Relaxed structures: Fm-3m Al(100) on Cmcm InBr(010)

5 cells of Al(100) on 2 of InBr(010), with [031] along [10-1]; the film is strained by +2.1% and +1.2% in the plane and −1.6% along its normal. The learned potential PET-MAD placed the film on the substrate, for up to three pairs of terminations. DFT then relaxed up to 6 Å on each side of the interface, with the rest of the substrate held and the rest of the film rigid, and the same atoms of each slab alone.

The interface (Al30Br16In16), relaxed in r2SCAN+rVV10:
62
Lattice="4.4992 4.5398 0 -4.4992 4.5398 0 0 0 48" pbc="T T F"
In 0.002 3.402 6.683
In 0.002 7.942 6.683
Br -2.25 5.682 7.271
Br 2.249 5.682 7.271
Br 0 3.412 9.674
Br 0 7.952 9.674
In -2.249 5.678 10.255
In 2.25 5.678 10.255
In -2.25 3.405 12.826
In 2.25 3.405 12.826
Br 0 1.135 13.42
Br 0 5.675 13.42
Br -2.25 3.405 15.812
Br 2.25 3.405 15.812
In 0 1.135 16.405
In 0 5.675 16.405
In 0 3.405 18.934
In 0 7.945 18.934
Br -2.25 5.675 19.528
Br 2.25 5.675 19.528
Br 0 3.405 21.919
Br 0 7.945 21.919
In -2.25 5.675 22.513
In 2.25 5.675 22.513
In -2.229 3.406 25.027
In 2.26 3.406 25.006
Br 0.01 1.114 25.614
Br 0.007 5.699 25.615
Br 2.236 3.409 27.933
Br -2.217 3.404 28.026
In 0.021 1.143 28.614
In 0.016 5.68 28.614
Al 0.459 2.559 31.447
Al -2.246 3.425 31.407
Al 4.045 4.292 31.443
Al 1.393 5.235 31.445
Al -1.387 6.154 31.442
Al -1.334 1.62 33.401
Al 2.252 3.425 33.428
Al -0.459 4.347 33.4
Al -3.161 5.229 33.401
Al 0.463 7.043 33.399
Al 0.45 2.518 35.369
Al -2.248 3.425 35.366
Al 4.053 4.332 35.369
Al 1.353 5.243 35.368
Al -1.349 6.147 35.368
Al -1.348 1.609 37.325
Al 2.251 3.425 37.325
Al -0.448 4.333 37.325
Al -3.148 5.241 37.325
Al 0.452 7.057 37.325
Al 0.451 2.518 39.313
Al -2.248 3.426 39.313
Al 4.051 4.334 39.313
Al 1.351 5.242 39.313
Al -1.348 6.15 39.313
Al -1.349 1.608 41.318
Al 2.25 3.424 41.318
Al -0.449 4.332 41.318
Al -3.149 5.24 41.318
Al 0.451 7.056 41.318

The strained slab of Fm-3m Al(100) alone (Al30), relaxed in r2SCAN+rVV10:
30
Lattice="4.4992 4.5398 0 -4.4992 4.5398 0 0 0 23.04" pbc="T T F"
Al 0.45 2.518 6.591
Al -2.249 3.426 6.591
Al 4.05 4.334 6.591
Al 1.35 5.242 6.591
Al -1.349 6.15 6.591
Al -1.349 1.61 8.584
Al 2.251 3.426 8.584
Al -0.449 4.334 8.584
Al -3.148 5.242 8.584
Al 0.451 7.058 8.584
Al 0.451 2.518 10.553
Al -2.249 3.426 10.553
Al 4.05 4.335 10.553
Al 1.351 5.242 10.553
Al -1.349 6.15 10.553
Al -1.349 1.611 12.517
Al 2.25 3.427 12.517
Al -0.449 4.335 12.517
Al -3.149 5.243 12.517
Al 0.45 7.059 12.517
Al 0.45 2.52 14.504
Al -2.249 3.428 14.504
Al 4.05 4.336 14.504
Al 1.35 5.244 14.504
Al -1.349 6.152 14.504
Al -1.35 1.61 16.509
Al 2.249 3.426 16.509
Al -0.45 4.333 16.509
Al -3.15 5.242 16.509
Al 0.45 7.057 16.509
